Relaxed structures from a DFT study of H2 adsorbed on Ir(111) precovered with 5.8 O per nm²

They can include metastable forms and reference structures, such as a clean host or a free molecule. Learned potentials proposed many of the starting structures, and made any amorphous part.

A slab (H2Ir96O6), relaxed in rev-vdW-DF2 with the first 64 atoms held:
104
Lattice="10.9144 0 0 -5.4572 9.4522 0 0 0 27.5" pbc="T T F"
Ir 1.364 0.788 6
Ir 4.093 0.788 6
Ir 6.822 0.788 6
Ir 9.55 0.788 6
Ir 0 3.151 6
Ir 2.729 3.151 6
Ir 5.457 3.151 6
Ir 8.186 3.151 6
Ir -1.364 5.514 6
Ir 1.364 5.514 6
Ir 4.093 5.514 6
Ir 6.822 5.514 6
Ir -2.729 7.877 6
Ir 0 7.877 6
Ir 2.729 7.877 6
Ir 5.457 7.877 6
Ir 0 0 8.228
Ir 2.729 0 8.228
Ir 5.457 0 8.228
Ir 8.186 0 8.228
Ir -1.364 2.363 8.228
Ir 1.364 2.363 8.228
Ir 4.093 2.363 8.228
Ir 6.822 2.363 8.228
Ir -2.729 4.726 8.228
Ir 0 4.726 8.228
Ir 2.729 4.726 8.228
Ir 5.457 4.726 8.228
Ir -4.093 7.089 8.228
Ir -1.364 7.089 8.228
Ir 1.364 7.089 8.228
Ir 4.093 7.089 8.228
Ir 0 1.575 10.456
Ir 2.729 1.575 10.456
Ir 5.457 1.575 10.456
Ir 8.186 1.575 10.456
Ir -1.364 3.938 10.456
Ir 1.364 3.938 10.456
Ir 4.093 3.938 10.456
Ir 6.822 3.938 10.456
Ir -2.729 6.301 10.456
Ir 0 6.301 10.456
Ir 2.729 6.301 10.456
Ir 5.457 6.301 10.456
Ir -4.093 8.665 10.456
Ir -1.364 8.665 10.456
Ir 1.364 8.665 10.456
Ir 4.093 8.665 10.456
Ir 1.364 0.788 12.684
Ir 4.093 0.788 12.684
Ir 6.822 0.788 12.684
Ir 9.55 0.788 12.684
Ir 0 3.151 12.684
Ir 2.729 3.151 12.684
Ir 5.457 3.151 12.684
Ir 8.186 3.151 12.684
Ir -1.364 5.514 12.684
Ir 1.364 5.514 12.684
Ir 4.093 5.514 12.684
Ir 6.822 5.514 12.684
Ir -2.729 7.877 12.684
Ir 0 7.877 12.684
Ir 2.729 7.877 12.684
Ir 5.457 7.877 12.684
Ir 0.02 0.009 14.933
Ir 2.738 0.001 14.872
Ir 9.554 2.35 14.921
Ir 1.37 2.369 14.873
Ir 4.104 2.366 14.948
Ir 6.824 2.368 14.871
Ir -2.718 4.726 14.933
Ir 0.003 4.731 14.884
Ir 2.722 4.708 14.922
Ir 5.463 4.724 14.869
Ir -1.355 7.084 14.885
Ir 1.369 7.086 14.918
Ir 4.093 7.086 14.873
Ir 6.817 7.091 14.928
Ir 2.727 9.45 14.876
Ir -0.013 9.45 14.922
Ir 8.192 1.538 17.126
Ir 2.746 1.573 17.137
Ir -1.418 3.912 17.138
Ir 1.351 3.935 17.124
Ir 6.86 3.948 17.137
Ir -2.766 6.245 17.139
Ir 2.72 6.321 17.114
Ir 5.435 6.305 17.122
Ir -1.361 8.639 17.122
Ir 1.393 8.622 17.106
Ir 4.092 8.653 17.067
Ir -0.057 1.538 17.206
Ir 5.401 1.498 17.205
Ir 4.009 3.909 17.21
Ir 0.055 6.321 17.178
Ir -4.144 8.609 17.205
H -1.256 5.572 18.151
O 6.87 0.723 18.443
O 1.407 0.801 18.432
O -0.008 3.187 18.444
O 5.516 3.174 18.404
O 4.072 5.572 18.448
O -2.692 7.836 18.438
H 0.346 6.476 18.743

A slab (H2Ir96O6), relaxed in rev-vdW-DF2 with the first 64 atoms held:
104
Lattice="10.9144 0 0 -5.4572 9.4522 0 0 0 27.5" pbc="T T F"
Ir 1.364 0.788 6
Ir 4.093 0.788 6
Ir 6.822 0.788 6
Ir 9.55 0.788 6
Ir 0 3.151 6
Ir 2.729 3.151 6
Ir 5.457 3.151 6
Ir 8.186 3.151 6
Ir -1.364 5.514 6
Ir 1.364 5.514 6
Ir 4.093 5.514 6
Ir 6.822 5.514 6
Ir -2.729 7.877 6
Ir 0 7.877 6
Ir 2.729 7.877 6
Ir 5.457 7.877 6
Ir 0 0 8.228
Ir 2.729 0 8.228
Ir 5.457 0 8.228
Ir 8.186 0 8.228
Ir -1.364 2.363 8.228
Ir 1.364 2.363 8.228
Ir 4.093 2.363 8.228
Ir 6.822 2.363 8.228
Ir -2.729 4.726 8.228
Ir 0 4.726 8.228
Ir 2.729 4.726 8.228
Ir 5.457 4.726 8.228
Ir -4.093 7.089 8.228
Ir -1.364 7.089 8.228
Ir 1.364 7.089 8.228
Ir 4.093 7.089 8.228
Ir 0 1.575 10.456
Ir 2.729 1.575 10.456
Ir 5.457 1.575 10.456
Ir 8.186 1.575 10.456
Ir -1.364 3.938 10.456
Ir 1.364 3.938 10.456
Ir 4.093 3.938 10.456
Ir 6.822 3.938 10.456
Ir -2.729 6.301 10.456
Ir 0 6.301 10.456
Ir 2.729 6.301 10.456
Ir 5.457 6.301 10.456
Ir -4.093 8.665 10.456
Ir -1.364 8.665 10.456
Ir 1.364 8.665 10.456
Ir 4.093 8.665 10.456
Ir 1.364 0.788 12.684
Ir 4.093 0.788 12.684
Ir 6.822 0.788 12.684
Ir 9.55 0.788 12.684
Ir 0 3.151 12.684
Ir 2.729 3.151 12.684
Ir 5.457 3.151 12.684
Ir 8.186 3.151 12.684
Ir -1.364 5.514 12.684
Ir 1.364 5.514 12.684
Ir 4.093 5.514 12.684
Ir 6.822 5.514 12.684
Ir -2.729 7.877 12.684
Ir 0 7.877 12.684
Ir 2.729 7.877 12.684
Ir 5.457 7.877 12.684
Ir 0.01 0 14.945
Ir 9.552 2.345 14.919
Ir 1.369 2.365 14.874
Ir 4.095 2.359 14.917
Ir 6.823 2.36 14.871
Ir -2.703 4.735 14.923
Ir 0.008 4.73 14.884
Ir 2.712 4.732 14.924
Ir 5.46 4.723 14.87
Ir -1.355 7.089 14.885
Ir 1.374 7.092 14.941
Ir 4.092 7.091 14.873
Ir 6.812 7.092 14.924
Ir 0.001 9.427 14.924
Ir 2.73 9.448 14.875
Ir -2.722 9.45 14.876
Ir 2.797 1.601 17.143
Ir 5.417 1.598 17.122
Ir 8.164 1.589 17.126
Ir -1.405 3.913 17.136
Ir 1.355 3.928 17.122
Ir 4.108 3.868 17.121
Ir 6.844 3.937 17.054
Ir -2.757 6.252 17.138
Ir 5.466 6.255 17.118
Ir -1.364 8.642 17.125
Ir 4.11 8.663 17.142
Ir -0.076 1.538 17.201
Ir 2.705 6.234 17.199
Ir 0.027 6.303 17.197
Ir -4.154 8.594 17.2
Ir 1.309 8.654 17.199
H -1.276 5.562 18.169
O 1.436 0.817 18.391
O 6.792 0.865 18.441
O -0.004 3.174 18.444
O 4.155 5.43 18.438
O -2.701 7.845 18.442
O 2.777 7.894 18.427
H 0.288 6.434 18.767

A slab (H2Ir96O6), relaxed in rev-vdW-DF2 with the first 64 atoms held:
104
Lattice="10.9144 0 0 -5.4572 9.4522 0 0 0 27.5" pbc="T T F"
Ir 1.364 0.788 6
Ir 4.093 0.788 6
Ir 6.822 0.788 6
Ir 9.55 0.788 6
Ir 0 3.151 6
Ir 2.729 3.151 6
Ir 5.457 3.151 6
Ir 8.186 3.151 6
Ir -1.364 5.514 6
Ir 1.364 5.514 6
Ir 4.093 5.514 6
Ir 6.822 5.514 6
Ir -2.729 7.877 6
Ir 0 7.877 6
Ir 2.729 7.877 6
Ir 5.457 7.877 6
Ir 0 0 8.228
Ir 2.729 0 8.228
Ir 5.457 0 8.228
Ir 8.186 0 8.228
Ir -1.364 2.363 8.228
Ir 1.364 2.363 8.228
Ir 4.093 2.363 8.228
Ir 6.822 2.363 8.228
Ir -2.729 4.726 8.228
Ir 0 4.726 8.228
Ir 2.729 4.726 8.228
Ir 5.457 4.726 8.228
Ir -4.093 7.089 8.228
Ir -1.364 7.089 8.228
Ir 1.364 7.089 8.228
Ir 4.093 7.089 8.228
Ir 0 1.575 10.456
Ir 2.729 1.575 10.456
Ir 5.457 1.575 10.456
Ir 8.186 1.575 10.456
Ir -1.364 3.938 10.456
Ir 1.364 3.938 10.456
Ir 4.093 3.938 10.456
Ir 6.822 3.938 10.456
Ir -2.729 6.301 10.456
Ir 0 6.301 10.456
Ir 2.729 6.301 10.456
Ir 5.457 6.301 10.456
Ir -4.093 8.665 10.456
Ir -1.364 8.665 10.456
Ir 1.364 8.665 10.456
Ir 4.093 8.665 10.456
Ir 1.364 0.788 12.684
Ir 4.093 0.788 12.684
Ir 6.822 0.788 12.684
Ir 9.55 0.788 12.684
Ir 0 3.151 12.684
Ir 2.729 3.151 12.684
Ir 5.457 3.151 12.684
Ir 8.186 3.151 12.684
Ir -1.364 5.514 12.684
Ir 1.364 5.514 12.684
Ir 4.093 5.514 12.684
Ir 6.822 5.514 12.684
Ir -2.729 7.877 12.684
Ir 0 7.877 12.684
Ir 2.729 7.877 12.684
Ir 5.457 7.877 12.684
Ir -2.722 9.444 14.844
Ir 0 0.001 14.928
Ir 1.377 2.358 14.888
Ir 4.103 2.358 14.925
Ir 6.822 2.381 14.895
Ir 9.542 2.35 14.897
Ir -2.704 4.72 14.893
Ir 0.003 4.735 14.886
Ir 2.712 4.727 14.923
Ir 5.457 4.723 14.867
Ir -1.371 7.084 14.938
Ir 1.379 7.089 14.943
Ir 4.108 7.078 14.909
Ir 6.817 7.088 14.927
Ir 0.012 9.422 14.909
Ir 2.735 9.446 14.873
Ir -0.028 1.547 17.128
Ir 2.779 1.574 17.122
Ir 5.472 1.633 17.11
Ir 8.174 1.599 17.125
Ir -1.338 3.883 17.099
Ir 1.357 3.91 17.117
Ir 4.076 3.864 17.121
Ir 6.859 3.932 17.117
Ir -2.707 6.28 17.147
Ir -4.106 8.703 17.12
Ir -1.377 8.671 17.101
Ir 0.019 6.303 17.227
Ir 2.71 6.257 17.175
Ir 5.508 6.308 17.206
Ir 1.349 8.667 17.186
Ir 4.17 8.701 17.153
H -1.333 6.281 18.323
O 2.719 0.01 18.445
O 6.807 0.857 18.448
O 4.094 5.411 18.429
O 2.816 7.918 18.417
O 0.013 3.113 18.451
O 6.877 5.446 18.476
H 0.471 6.239 18.758

A slab (H2Ir96O6), relaxed in rev-vdW-DF2 with the first 64 atoms held:
104
Lattice="10.9144 0 0 -5.4572 9.4522 0 0 0 27.5" pbc="T T F"
Ir 1.364 0.788 6
Ir 4.093 0.788 6
Ir 6.822 0.788 6
Ir 9.55 0.788 6
Ir 0 3.151 6
Ir 2.729 3.151 6
Ir 5.457 3.151 6
Ir 8.186 3.151 6
Ir -1.364 5.514 6
Ir 1.364 5.514 6
Ir 4.093 5.514 6
Ir 6.822 5.514 6
Ir -2.729 7.877 6
Ir 0 7.877 6
Ir 2.729 7.877 6
Ir 5.457 7.877 6
Ir 0 0 8.228
Ir 2.729 0 8.228
Ir 5.457 0 8.228
Ir 8.186 0 8.228
Ir -1.364 2.363 8.228
Ir 1.364 2.363 8.228
Ir 4.093 2.363 8.228
Ir 6.822 2.363 8.228
Ir -2.729 4.726 8.228
Ir 0 4.726 8.228
Ir 2.729 4.726 8.228
Ir 5.457 4.726 8.228
Ir -4.093 7.089 8.228
Ir -1.364 7.089 8.228
Ir 1.364 7.089 8.228
Ir 4.093 7.089 8.228
Ir 0 1.575 10.456
Ir 2.729 1.575 10.456
Ir 5.457 1.575 10.456
Ir 8.186 1.575 10.456
Ir -1.364 3.938 10.456
Ir 1.364 3.938 10.456
Ir 4.093 3.938 10.456
Ir 6.822 3.938 10.456
Ir -2.729 6.301 10.456
Ir 0 6.301 10.456
Ir 2.729 6.301 10.456
Ir 5.457 6.301 10.456
Ir -4.093 8.665 10.456
Ir -1.364 8.665 10.456
Ir 1.364 8.665 10.456
Ir 4.093 8.665 10.456
Ir 1.364 0.788 12.684
Ir 4.093 0.788 12.684
Ir 6.822 0.788 12.684
Ir 9.55 0.788 12.684
Ir 0 3.151 12.684
Ir 2.729 3.151 12.684
Ir 5.457 3.151 12.684
Ir 8.186 3.151 12.684
Ir -1.364 5.514 12.684
Ir 1.364 5.514 12.684
Ir 4.093 5.514 12.684
Ir 6.822 5.514 12.684
Ir -2.729 7.877 12.684
Ir 0 7.877 12.684
Ir 2.729 7.877 12.684
Ir 5.457 7.877 12.684
Ir 2.733 0.005 14.871
Ir 8.188 0.015 14.911
Ir 9.556 2.342 14.918
Ir 1.371 2.384 14.91
Ir 4.096 2.361 14.928
Ir 6.817 2.362 14.869
Ir -2.73 4.742 14.902
Ir -0.012 4.712 14.897
Ir 2.734 4.718 14.872
Ir 5.475 4.712 14.9
Ir -1.343 7.082 14.895
Ir 1.383 7.097 14.916
Ir 4.082 7.077 14.917
Ir 6.811 7.098 14.926
Ir -5.444 9.444 14.909
Ir -0.017 9.443 14.907
Ir 0.025 1.584 17.117
Ir 2.768 1.634 17.144
Ir 5.399 1.564 17.148
Ir -1.369 3.939 17.097
Ir 1.351 3.947 17.116
Ir 4.145 3.873 17.149
Ir 6.853 3.939 17.12
Ir -2.708 6.305 17.098
Ir 0.014 6.283 17.1
Ir 5.474 6.276 17.107
Ir -1.354 8.635 17.118
Ir 1.353 8.662 17.11
Ir 4.098 8.656 17.095
Ir 8.251 1.546 17.207
Ir 2.731 6.346 17.207
Ir -4.129 8.623 17.209
O 1.392 0.848 18.436
O 6.769 0.76 18.434
O 4.151 5.46 18.434
O 8.21 3.209 18.461
O 1.309 5.484 18.464
O -2.667 7.831 18.462
H 4.389 8.448 19.869
H 3.789 8.905 19.93

A slab (H2Ir96O6), relaxed in rev-vdW-DF2 with the first 64 atoms held:
104
Lattice="10.9144 0 0 -5.4572 9.4522 0 0 0 27.5" pbc="T T F"
Ir 1.364 0.788 6
Ir 4.093 0.788 6
Ir 6.822 0.788 6
Ir 9.55 0.788 6
Ir 0 3.151 6
Ir 2.729 3.151 6
Ir 5.457 3.151 6
Ir 8.186 3.151 6
Ir -1.364 5.514 6
Ir 1.364 5.514 6
Ir 4.093 5.514 6
Ir 6.822 5.514 6
Ir -2.729 7.877 6
Ir 0 7.877 6
Ir 2.729 7.877 6
Ir 5.457 7.877 6
Ir 0 0 8.228
Ir 2.729 0 8.228
Ir 5.457 0 8.228
Ir 8.186 0 8.228
Ir -1.364 2.363 8.228
Ir 1.364 2.363 8.228
Ir 4.093 2.363 8.228
Ir 6.822 2.363 8.228
Ir -2.729 4.726 8.228
Ir 0 4.726 8.228
Ir 2.729 4.726 8.228
Ir 5.457 4.726 8.228
Ir -4.093 7.089 8.228
Ir -1.364 7.089 8.228
Ir 1.364 7.089 8.228
Ir 4.093 7.089 8.228
Ir 0 1.575 10.456
Ir 2.729 1.575 10.456
Ir 5.457 1.575 10.456
Ir 8.186 1.575 10.456
Ir -1.364 3.938 10.456
Ir 1.364 3.938 10.456
Ir 4.093 3.938 10.456
Ir 6.822 3.938 10.456
Ir -2.729 6.301 10.456
Ir 0 6.301 10.456
Ir 2.729 6.301 10.456
Ir 5.457 6.301 10.456
Ir -4.093 8.665 10.456
Ir -1.364 8.665 10.456
Ir 1.364 8.665 10.456
Ir 4.093 8.665 10.456
Ir 1.364 0.788 12.684
Ir 4.093 0.788 12.684
Ir 6.822 0.788 12.684
Ir 9.55 0.788 12.684
Ir 0 3.151 12.684
Ir 2.729 3.151 12.684
Ir 5.457 3.151 12.684
Ir 8.186 3.151 12.684
Ir -1.364 5.514 12.684
Ir 1.364 5.514 12.684
Ir 4.093 5.514 12.684
Ir 6.822 5.514 12.684
Ir -2.729 7.877 12.684
Ir 0 7.877 12.684
Ir 2.729 7.877 12.684
Ir 5.457 7.877 12.684
Ir 2.729 0.003 14.871
Ir 8.193 0.009 14.912
Ir 9.555 2.335 14.92
Ir 1.365 2.38 14.908
Ir 4.095 2.361 14.922
Ir 6.821 2.359 14.872
Ir -2.732 4.744 14.898
Ir -0.013 4.713 14.894
Ir 2.733 4.725 14.873
Ir 5.473 4.718 14.898
Ir -1.345 7.08 14.89
Ir 1.39 7.102 14.917
Ir 4.084 7.083 14.924
Ir 6.802 7.101 14.935
Ir -5.449 9.441 14.92
Ir -0.012 9.441 14.91
Ir 0.028 1.596 17.117
Ir 2.767 1.642 17.142
Ir 5.394 1.567 17.145
Ir -1.371 3.942 17.093
Ir 1.343 3.946 17.113
Ir 4.139 3.865 17.147
Ir 6.851 3.949 17.119
Ir 5.472 6.242 17.122
Ir -2.695 6.302 17.102
Ir 0.01 6.281 17.097
Ir -1.347 8.63 17.111
Ir 1.339 8.669 17.107
Ir 8.229 1.568 17.204
Ir 2.718 6.326 17.202
Ir -4.079 8.653 17.217
Ir 4.062 8.679 17.2
H 5.344 7.897 18.172
O 6.749 0.771 18.435
O 1.409 0.889 18.448
O 4.127 5.422 18.44
O 8.202 3.22 18.46
O 1.299 5.479 18.465
O -2.623 7.824 18.472
H 3.774 8.842 18.764

A slab (H2Ir96O6), relaxed in rev-vdW-DF2 with the first 64 atoms held:
104
Lattice="10.9144 0 0 -5.4572 9.4522 0 0 0 27.5" pbc="T T F"
Ir 1.364 0.788 6
Ir 4.093 0.788 6
Ir 6.822 0.788 6
Ir 9.55 0.788 6
Ir 0 3.151 6
Ir 2.729 3.151 6
Ir 5.457 3.151 6
Ir 8.186 3.151 6
Ir -1.364 5.514 6
Ir 1.364 5.514 6
Ir 4.093 5.514 6
Ir 6.822 5.514 6
Ir -2.729 7.877 6
Ir 0 7.877 6
Ir 2.729 7.877 6
Ir 5.457 7.877 6
Ir 0 0 8.228
Ir 2.729 0 8.228
Ir 5.457 0 8.228
Ir 8.186 0 8.228
Ir -1.364 2.363 8.228
Ir 1.364 2.363 8.228
Ir 4.093 2.363 8.228
Ir 6.822 2.363 8.228
Ir -2.729 4.726 8.228
Ir 0 4.726 8.228
Ir 2.729 4.726 8.228
Ir 5.457 4.726 8.228
Ir -4.093 7.089 8.228
Ir -1.364 7.089 8.228
Ir 1.364 7.089 8.228
Ir 4.093 7.089 8.228
Ir 0 1.575 10.456
Ir 2.729 1.575 10.456
Ir 5.457 1.575 10.456
Ir 8.186 1.575 10.456
Ir -1.364 3.938 10.456
Ir 1.364 3.938 10.456
Ir 4.093 3.938 10.456
Ir 6.822 3.938 10.456
Ir -2.729 6.301 10.456
Ir 0 6.301 10.456
Ir 2.729 6.301 10.456
Ir 5.457 6.301 10.456
Ir -4.093 8.665 10.456
Ir -1.364 8.665 10.456
Ir 1.364 8.665 10.456
Ir 4.093 8.665 10.456
Ir 1.364 0.788 12.684
Ir 4.093 0.788 12.684
Ir 6.822 0.788 12.684
Ir 9.55 0.788 12.684
Ir 0 3.151 12.684
Ir 2.729 3.151 12.684
Ir 5.457 3.151 12.684
Ir 8.186 3.151 12.684
Ir -1.364 5.514 12.684
Ir 1.364 5.514 12.684
Ir 4.093 5.514 12.684
Ir 6.822 5.514 12.684
Ir -2.729 7.877 12.684
Ir 0 7.877 12.684
Ir 2.729 7.877 12.684
Ir 5.457 7.877 12.684
Ir 0.018 0.008 14.94
Ir 2.732 0.005 14.872
Ir 5.442 0.004 14.924
Ir 8.188 0.002 14.873
Ir 9.551 2.345 14.925
Ir 1.37 2.362 14.873
Ir 6.822 2.366 14.874
Ir -0.001 4.721 14.874
Ir 2.727 4.704 14.923
Ir 5.461 4.722 14.874
Ir 8.187 4.721 14.922
Ir -1.364 7.086 14.875
Ir 1.376 7.092 14.914
Ir 4.098 7.086 14.871
Ir 6.811 7.092 14.927
Ir 4.103 2.365 14.951
Ir 8.189 1.535 17.121
Ir 2.741 1.571 17.141
Ir -1.406 3.958 17.126
Ir 1.341 3.951 17.124
Ir 6.887 3.963 17.148
Ir -2.716 6.232 17.122
Ir 0.036 6.31 17.061
Ir 2.694 6.318 17.126
Ir 5.435 6.305 17.12
Ir -1.355 8.622 17.121
Ir 1.379 8.601 17.123
Ir 4.086 8.649 17.069
Ir -0.065 1.546 17.214
Ir 5.4 1.493 17.207
Ir 4.008 3.91 17.208
Ir -4.142 8.598 17.211
O 6.864 0.713 18.442
O 1.409 0.801 18.433
O -0.036 3.224 18.442
O 5.529 3.179 18.391
O 4.062 5.571 18.443
O -2.675 7.792 18.436
H 0.139 6.398 19.972
H -0.398 6.001 20.322

A slab (H2Ir96O6), relaxed in rev-vdW-DF2 with the first 64 atoms held:
104
Lattice="10.9144 0 0 -5.4572 9.4522 0 0 0 27.5" pbc="T T F"
Ir 1.364 0.788 6
Ir 4.093 0.788 6
Ir 6.822 0.788 6
Ir 9.55 0.788 6
Ir 0 3.151 6
Ir 2.729 3.151 6
Ir 5.457 3.151 6
Ir 8.186 3.151 6
Ir -1.364 5.514 6
Ir 1.364 5.514 6
Ir 4.093 5.514 6
Ir 6.822 5.514 6
Ir -2.729 7.877 6
Ir 0 7.877 6
Ir 2.729 7.877 6
Ir 5.457 7.877 6
Ir 0 0 8.228
Ir 2.729 0 8.228
Ir 5.457 0 8.228
Ir 8.186 0 8.228
Ir -1.364 2.363 8.228
Ir 1.364 2.363 8.228
Ir 4.093 2.363 8.228
Ir 6.822 2.363 8.228
Ir -2.729 4.726 8.228
Ir 0 4.726 8.228
Ir 2.729 4.726 8.228
Ir 5.457 4.726 8.228
Ir -4.093 7.089 8.228
Ir -1.364 7.089 8.228
Ir 1.364 7.089 8.228
Ir 4.093 7.089 8.228
Ir 0 1.575 10.456
Ir 2.729 1.575 10.456
Ir 5.457 1.575 10.456
Ir 8.186 1.575 10.456
Ir -1.364 3.938 10.456
Ir 1.364 3.938 10.456
Ir 4.093 3.938 10.456
Ir 6.822 3.938 10.456
Ir -2.729 6.301 10.456
Ir 0 6.301 10.456
Ir 2.729 6.301 10.456
Ir 5.457 6.301 10.456
Ir -4.093 8.665 10.456
Ir -1.364 8.665 10.456
Ir 1.364 8.665 10.456
Ir 4.093 8.665 10.456
Ir 1.364 0.788 12.684
Ir 4.093 0.788 12.684
Ir 6.822 0.788 12.684
Ir 9.55 0.788 12.684
Ir 0 3.151 12.684
Ir 2.729 3.151 12.684
Ir 5.457 3.151 12.684
Ir 8.186 3.151 12.684
Ir -1.364 5.514 12.684
Ir 1.364 5.514 12.684
Ir 4.093 5.514 12.684
Ir 6.822 5.514 12.684
Ir -2.729 7.877 12.684
Ir 0 7.877 12.684
Ir 2.729 7.877 12.684
Ir 5.457 7.877 12.684
Ir 0.003 0.006 14.872
Ir 2.713 0.003 14.923
Ir 5.459 0.002 14.872
Ir 8.205 0.009 14.941
Ir 6.822 2.345 14.925
Ir -1.358 2.363 14.873
Ir 4.093 2.366 14.874
Ir -0.003 4.705 14.923
Ir 2.732 4.722 14.873
Ir 5.458 4.722 14.92
Ir 8.185 4.722 14.874
Ir -1.354 7.092 14.918
Ir 1.369 7.086 14.871
Ir 4.082 7.092 14.927
Ir 6.821 7.086 14.875
Ir 1.375 2.366 14.953
Ir 5.46 1.534 17.121
Ir 0.014 1.571 17.141
Ir -1.387 3.95 17.124
Ir 4.158 3.962 17.147
Ir 6.777 3.956 17.125
Ir 5.467 6.23 17.12
Ir -2.694 6.308 17.067
Ir -0.032 6.318 17.125
Ir 2.705 6.304 17.119
Ir -4.083 8.622 17.12
Ir -1.347 8.603 17.121
Ir 1.358 8.649 17.069
Ir 2.671 1.49 17.206
Ir 8.122 1.545 17.214
Ir 1.275 3.914 17.209
Ir 4.045 8.598 17.212
O 4.136 0.713 18.443
O 9.595 0.801 18.434
O 2.799 3.18 18.386
O 8.15 3.225 18.441
O 1.333 5.572 18.445
O 5.513 7.789 18.436
H -2.564 6.12 19.859
H -3.299 6.302 19.87
